Relaxed point defects in MgSnSb2 (I-42d)

Each is one defect in a periodic cell, named by the atoms that it adds and removes. Nearby atoms may have rearranged, and its site needn't be the most stable one. Unless it was free, the lattice is the bulk crystal's, which may come from another functional.

Mg in place of one Sb atom (Mg13Sb23Sn12, charge -1), loosely relaxed in r2SCAN:
48
Lattice="3.2817 -9.845 -6.4548 3.2817 9.845 -6.4548 9.845 -3.2817 6.4548" pbc="T T T"
Mg 6.628 -3.274 -9.735
Sn 9.269 0.29 -9.576
Sb 5.074 1.606 -8.172
Sb 4.916 -4.778 -8.13
Sb 8.161 -1.738 -7.942
Mg 9.887 -3.327 -6.399
Sn 6.483 -0.096 -6.382
Sn 6.224 -6.492 -6.276
Mg 16.292 -3.127 -6.26
Sb 8.234 1.583 -4.884
Sb 4.924 4.875 -4.89
Sb 14.744 -4.952 -4.836
Sb 8.148 -4.903 -4.849
Sb 11.515 -1.66 -4.833
Sb 4.801 -1.644 -4.71
Mg 3.636 -6.856 -3.431
Sn 6.638 3.291 -3.274
Mg 9.769 -6.53 -3.205
Sn 6.573 -3.262 -3.192
Sn 13.123 -3.321 -3.199
Mg 9.848 -0.025 -3.21
Mg 3.297 0.136 -3.107
Sb 11.569 -11.522 -1.722
Sb 8.168 -8.32 -1.693
Sb 11.532 1.644 -1.676
Sb 8.255 4.982 -1.665
Sb 4.91 -4.952 -1.641
Sb 11.44 -4.91 -1.556
Sb 8.135 -1.57 -1.534
Sb 4.885 1.869 -1.5
Sb 1.583 -1.406 -1.41
Sn 9.874 -9.917 -0.094
Mg 6.621 -6.603 -0.072
Mg 13.181 -0.034 -0.126
Sn 9.855 3.265 -0.066
Mg 13.078 -6.604 0.046
Sn 3.261 -3.239 0.01
Sn 9.81 -3.242 0.041
Mg 6.439 0.04 0.076
Mg 3.002 0.443 0.359
Sb 11.622 -8.469 1.594
Sb 8.243 -5.009 1.595
Sb 11.53 -1.591 1.596
Sb 8.158 1.695 1.602
Sb 4.667 -1.487 1.822
Mg 6.633 -3.272 3.127
Sn 10.063 -6.598 3.216
Sn 9.878 0.092 3.184

Mg in place of one Sb atom (Mg13Sb23Sn12, charge -3), loosely relaxed in r2SCAN:
48
Lattice="3.2817 -9.845 -6.4548 3.2817 9.845 -6.4548 9.845 -3.2817 6.4548" pbc="T T T"
Mg 6.755 0.264 -12.379
Sn 9.262 0.113 -9.798
Mg 6.589 -3.528 -9.611
Sb 5.145 1.64 -8.269
Sb 8.181 -1.838 -8.008
Sb 4.84 -4.895 -7.882
Mg 3.43 3.271 -6.598
Sn 6.59 -0.078 -6.48
Mg 9.815 -3.526 -6.437
Sn 6.55 6.534 -6.386
Sn 5.616 -6.717 -5.743
Sb 8.458 1.573 -5.114
Sb 7.887 -4.983 -4.89
Sb 11.526 -1.788 -4.923
Sb 14.877 -5.03 -4.805
Sb 5.033 4.749 -4.798
Sb 4.81 -1.475 -4.713
Mg 3.515 -6.516 -3.593
Sn 13.195 -3.351 -3.252
Mg 9.929 -0.048 -3.336
Sn 6.749 2.961 -3.289
Mg 9.675 -6.452 -3.244
Sn 6.541 -3.176 -3.203
Mg 3.322 0.28 -3.007
Sb 8.175 -8.453 -1.883
Sb 4.904 -4.905 -1.659
Sb 11.537 1.628 -1.683
Sb 8.258 4.856 -1.716
Sb 11.699 -11.648 -1.55
Sb 11.404 -4.835 -1.598
Sb 8.14 -1.448 -1.59
Sb 1.591 -1.42 -1.343
Sb 4.746 2.174 -1.316
Mg 6.75 -6.594 -0.303
Sn 9.872 -9.932 -0.141
Sn 9.824 -3.11 0.013
Mg 6.418 0.172 0.016
Sn 9.886 3.247 -0.033
Mg 13.018 -6.474 0.079
Mg 3.27 0.339 0.223
Sb 8.175 -4.898 1.481
Sb 11.375 -8.221 1.6
Sb 11.536 -1.49 1.627
Sb 8.138 1.732 1.659
Sb 4.785 -1.587 1.782
Sn 9.896 -6.445 3.212
Mg 6.66 -3.277 3.237
Sn 9.823 0.097 3.297

Mg in place of one Sb atom (Mg13Sb23Sn12, charge +2, atomic moments summing to 0.5 μB), relaxed in r2SCAN:
48
Lattice="3.2817 -9.845 -6.4548 3.2817 9.845 -6.4548 9.845 -3.2817 6.4548" pbc="T T T"
Sn 9.536 0.138 -9.655
Mg 6.657 -3.351 -9.623
Mg 6.312 3.504 -9.47
Sb 4.859 -4.86 -8.087
Sb 8.215 -1.712 -7.974
Sb 4.951 1.569 -8.041
Sn 6.307 -6.616 -6.418
Mg 9.88 -3.369 -6.393
Sn 6.584 -0.057 -6.401
Sn 13.073 0.005 -6.446
Mg 3.321 3.227 -6.436
Sn 6.631 6.473 -6.389
Sb 8.052 -4.967 -4.905
Sb 8.292 1.601 -4.869
Sb 11.476 -1.655 -4.818
Sb 4.863 -1.601 -4.797
Sb 4.952 4.853 -4.809
Sb 14.764 -5.006 -4.723
Mg 9.78 -6.52 -3.276
Sn 6.563 -3.241 -3.256
Sn 6.719 3.287 -3.267
Sn 13.113 -3.293 -3.21
Mg 9.904 0.018 -3.193
Mg 3.353 0.14 -3.222
Sb 8.189 -8.244 -1.705
Sb 11.5 -11.405 -1.599
Sb 5.006 -4.941 -1.615
Sb 11.414 -4.904 -1.637
Sb 1.786 -1.616 -1.555
Sb 8.191 -1.597 -1.628
Sb 11.563 1.654 -1.569
Sb 4.947 1.807 -1.577
Sb 8.27 4.951 -1.593
Mg 12.841 6.328 -0.161
Mg 6.657 -6.608 -0.028
Mg 13.111 -6.472 -0.037
Sn 9.827 -3.232 -0.007
Mg 6.544 0 -0.027
Sn 9.861 3.254 0.016
Mg 3.155 0.312 0.262
Sb 11.469 -8.129 1.558
Sb 8.162 -4.852 1.613
Sb 11.458 -1.608 1.638
Sb 8.134 1.67 1.59
Sb 4.831 -1.56 1.708
Sn 9.808 -6.494 3.223
Sn 9.819 0.075 3.193
Mg 6.594 -3.214 3.267

Sn in place of one Mg atom (Mg31Sb64Sn33, charge +2), relaxed in r2SCAN:
128
Lattice="0 -13.1267 -12.9096 -13.1267 0 -12.9096 13.1267 0 -12.9096" pbc="T T T"
Sb -1.642 -11.471 -33.845
Mg 3.274 -9.841 -32.26
Sn -0.002 -13.125 -32.236
Sb -4.91 -11.494 -30.656
Sb -1.643 -8.198 -30.653
Sb 1.652 -11.484 -30.648
Mg -3.28 -13.124 -29.032
Sn 6.546 -9.857 -29.048
Sn -0.003 -9.847 -29.041
Mg 3.271 -6.572 -29.043
Sb -8.165 -11.501 -27.447
Sb -1.636 -11.494 -27.431
Sb 4.915 -11.496 -27.431
Sb -4.927 -8.191 -27.421
Sb 1.642 -8.206 -27.435
Sb -1.626 -4.949 -27.436
Mg -6.534 -13.118 -25.812
Sn -3.278 -9.847 -25.826
Sn 3.28 -9.847 -25.815
Sn 9.824 -9.817 -25.754
Mg -6.564 -6.564 -25.799
Mg 0.01 -6.588 -25.816
Sn 3.302 -3.309 -25.752
Sb -4.922 -11.475 -24.203
Sb 1.633 -11.485 -24.209
Sb 8.17 -11.489 -24.205
Sb -11.488 -11.448 -24.161
Sb -8.218 -8.231 -24.198
Sb -1.628 -8.214 -24.214
Sb 4.937 -8.204 -24.22
Sb 1.633 -4.951 -24.194
Sb -4.907 -4.901 -24.194
Sb -1.642 -1.676 -24.164
Sn 9.828 -13.066 -22.558
Mg -6.561 -9.853 -22.589
Mg 0.004 -9.848 -22.597
Mg 6.547 -9.832 -22.578
Sn -3.27 -6.577 -22.599
Sn 3.303 -6.579 -22.579
Sn 9.82 -6.548 -22.58
Mg 6.572 -3.295 -22.576
Sn 3.293 -0.059 -22.555
Mg 13.05 -9.799 -22.541
Mg 0.07 -3.322 -22.54
Sb -8.221 -11.472 -20.978
Sb -1.648 -11.475 -20.995
Sb 4.918 -11.489 -20.988
Sb -11.474 -8.208 -20.979
Sb -4.922 -8.211 -20.985
Sb 1.643 -8.216 -20.986
Sb 8.202 -8.214 -20.976
Sb -8.205 -4.92 -20.986
Sb -1.654 -4.921 -20.978
Sb 4.921 -4.915 -20.972
Sb -4.909 -1.656 -20.985
Sb 1.637 -1.655 -20.932
Sn 6.568 -13.118 -19.369
Mg -3.283 -9.849 -19.373
Mg 3.298 -9.835 -19.38
Sn -6.562 -6.564 -19.37
Sn 0.011 -6.567 -19.367
Sn 6.563 -6.565 -19.364
Sn 13.117 -6.561 -19.367
Mg -3.275 -3.282 -19.354
Mg 9.827 -3.293 -19.382
Sn 6.56 -0.011 -19.366
Mg 9.83 -9.826 -19.339
Mg 3.294 -3.298 -19.335
Sb -4.921 -11.477 -17.758
Sb 1.654 -11.502 -17.795
Sb -8.211 -8.196 -17.752
Sb -1.656 -8.209 -17.753
Sb 4.913 -8.201 -17.754
Sb -11.468 -4.919 -17.755
Sb -4.914 -4.93 -17.755
Sb 8.215 -4.931 -17.756
Sb -8.203 -1.652 -17.76
Sb 1.643 -4.93 -17.743
Sb -1.656 -1.641 -17.738
Sb 4.912 -1.636 -17.741
Mg 3.325 -13.063 -16.179
Sn 0.053 -9.835 -16.177
Sn 6.579 -9.826 -16.151
Sn 13.074 -3.296 -16.177
Mg 9.8 -0.071 -16.179
Mg -3.273 -6.556 -16.135
Mg 3.292 -6.557 -16.139
Mg 9.832 -6.574 -16.139
Sn -6.547 -3.273 -16.139
Sn 0.001 -3.281 -16.133
Sn 6.55 -3.306 -16.15
Mg 3.274 -0.006 -16.125
Sb -1.687 -11.473 -14.564
Sb -11.443 -1.657 -14.562
Sb -4.909 -8.218 -14.545
Sb 1.628 -8.186 -14.524
Sb -8.22 -4.908 -14.546
Sb -1.642 -4.924 -14.529
Sb 4.926 -4.941 -14.513
Sb -4.919 -1.635 -14.517
Sb 1.633 -1.635 -14.52
Sb 8.169 -1.635 -14.533
Sn 3.306 -9.839 -12.975
Sn 9.825 -3.297 -12.974
Mg -6.564 -6.561 -12.921
Mg -0.007 -6.539 -12.911
Sn -3.277 -3.283 -12.906
Sn 3.28 -3.283 -12.918
Mg 0 0.001 -12.907
Mg 6.535 -0.009 -12.908
Sb -1.636 -8.172 -11.289
Sb -4.938 -4.918 -11.307
Sb 1.63 -4.915 -11.304
Sb 4.926 -1.653 -11.299
Sb -8.174 -1.635 -11.293
Sb -1.631 -1.643 -11.302
Sn 3.272 -6.555 -9.692
Mg -0.006 -3.283 -9.69
Mg 6.558 -3.277 -9.682
Sn -3.28 -0.002 -9.693
Sn 3.282 -0.002 -9.696
Sb -1.644 -4.913 -8.076
Sb 1.651 -1.658 -8.09
Sb -4.922 -1.64 -8.079
Mg 3.284 -3.279 -6.465
Sn 0.003 -0.003 -6.502
Sb -1.653 -1.63 -4.885
Sn -0.001 0.001 -0.006

Mg in place of one Sn atom (Mg33Sb64Sn31, charge -2), relaxed in r2SCAN:
128
Lattice="0 -13.1267 -12.9096 -13.1267 0 -12.9096 13.1267 0 -12.9096" pbc="T T T"
Sb -1.628 -11.521 -33.851
Mg -3.227 -9.868 -32.318
Sn 0.002 -6.596 -32.273
Mg 3.276 -9.894 -32.219
Sb -4.876 -11.501 -30.664
Sb 1.623 -11.508 -30.715
Sb -1.632 -8.224 -30.639
Mg 3.246 -13.049 -29.081
Sn -6.548 -9.864 -29.065
Sn 0.086 -9.875 -29.079
Mg 9.839 -13.124 -29.037
Sn 6.558 -9.851 -29.047
Mg -3.276 -6.578 -29.05
Mg 3.277 -6.576 -29.043
Sb -1.628 -11.499 -27.489
Sb -8.202 -11.493 -27.439
Sb 4.931 -11.503 -27.426
Sb -4.925 -8.209 -27.433
Sb 1.63 -8.184 -27.416
Sb -1.647 -4.928 -27.434
Mg -6.564 -13.124 -25.821
Sn -9.862 -9.872 -25.805
Sn -3.257 -9.87 -25.845
Sn 3.288 -9.837 -25.829
Sn 9.834 -9.842 -25.818
Mg -6.564 -6.568 -25.82
Mg -0.006 -6.566 -25.818
Mg 6.562 -6.566 -25.815
Sn -3.267 -3.262 -25.806
Mg -0.005 -0.002 -25.772
Sb -11.49 -11.493 -24.159
Sb -4.925 -11.48 -24.212
Sb 1.629 -11.489 -24.227
Sb 8.172 -11.488 -24.232
Sb -8.2 -8.214 -24.213
Sb -1.637 -8.214 -24.212
Sb 4.935 -8.212 -24.197
Sb -4.927 -4.922 -24.213
Sb 1.629 -4.929 -24.225
Sb -1.644 -1.639 -24.159
Sn 3.283 -13.122 -22.603
Sn 9.855 -13.048 -22.573
Mg -6.571 -9.855 -22.584
Mg 13.043 -9.883 -22.551
Mg 0.005 -9.847 -22.597
Mg 6.572 -9.847 -22.584
Sn -9.859 -6.586 -22.584
Sn -3.268 -6.554 -22.59
Sn 3.281 -6.557 -22.599
Sn 9.843 -6.58 -22.594
Mg -6.56 -3.281 -22.587
Mg 0.083 -3.254 -22.561
Mg 6.547 -3.286 -22.584
Sn 3.262 -0.082 -22.568
Sb -8.221 -11.496 -21.003
Sb -1.647 -11.485 -20.987
Sb 4.92 -11.483 -20.974
Sb -11.483 -8.254 -20.977
Sb -4.918 -8.208 -20.987
Sb 1.638 -8.205 -20.983
Sb 8.217 -8.224 -20.962
Sb -8.21 -4.927 -20.985
Sb -1.642 -4.886 -20.984
Sb 4.904 -4.912 -20.962
Sb -4.911 -1.636 -21.008
Sb 1.619 -1.616 -20.945
Mg -3.291 -9.851 -19.363
Mg 3.279 -9.838 -19.364
Sn -6.562 -6.567 -19.362
Sn 6.562 -6.568 -19.383
Sn -0.002 -6.545 -19.369
Mg -9.838 -3.283 -19.36
Mg 3.22 -3.265 -19.412
Mg 9.845 -3.296 -19.363
Sn -6.539 -0.003 -19.37
Mg -0.005 -0.008 -19.364
Sn 6.538 -0.005 -19.371
Mg -3.272 -3.236 -19.327
Sb -4.924 -11.5 -17.757
Sb -8.209 -8.205 -17.76
Sb -1.652 -8.202 -17.761
Sb -11.478 -4.933 -17.759
Sb -4.912 -4.923 -17.771
Sb 8.207 -4.936 -17.751
Sb -8.203 -1.635 -17.754
Sb -1.623 -1.638 -17.801
Sb 4.878 -1.639 -17.755
Sb 1.648 -11.492 -17.75
Sb 4.92 -8.203 -17.75
Sb 1.631 -4.917 -17.736
Sn -0.087 -3.274 -16.169
Sn 6.548 -3.276 -16.156
Mg -3.251 -0.098 -16.17
Sn -0.01 -9.847 -16.136
Mg -3.283 -6.556 -16.139
Mg 3.272 -6.56 -16.143
Sn -13.119 -3.287 -16.134
Sn -6.555 -3.286 -16.14
Mg -9.845 -0.011 -16.127
Sb 1.626 -1.65 -14.578
Sb -1.638 -11.499 -14.511
Sb -4.926 -8.196 -14.535
Sb 1.642 -8.206 -14.523
Sb -1.633 -4.961 -14.504
Sb -8.201 -4.937 -14.536
Sb 4.923 -4.932 -14.526
Sb -11.495 -1.633 -14.507
Sb -4.935 -1.636 -14.509
Sb 8.197 -1.644 -14.529
Mg 0 -0.008 -12.952
Mg 0.005 -6.571 -12.9
Sn -9.832 -3.288 -12.909
Sn -3.287 -3.303 -12.917
Sn 3.257 -3.273 -12.934
Mg 6.56 -0.009 -12.913
Sb -1.627 -8.207 -11.307
Sb -4.937 -4.923 -11.283
Sb 1.636 -4.924 -11.294
Sb 4.923 -1.657 -11.306
Sb -8.176 -1.64 -11.317
Sb -1.631 -1.65 -11.316
Mg -0.01 -3.29 -9.683
Sn -3.285 -0.016 -9.694
Sb -1.64 -4.934 -8.067
Sb -4.923 -1.655 -8.065
Sb 1.645 -1.653 -8.077
Sn -0.001 -0.005 -6.459
Sb -1.651 -1.642 -4.838
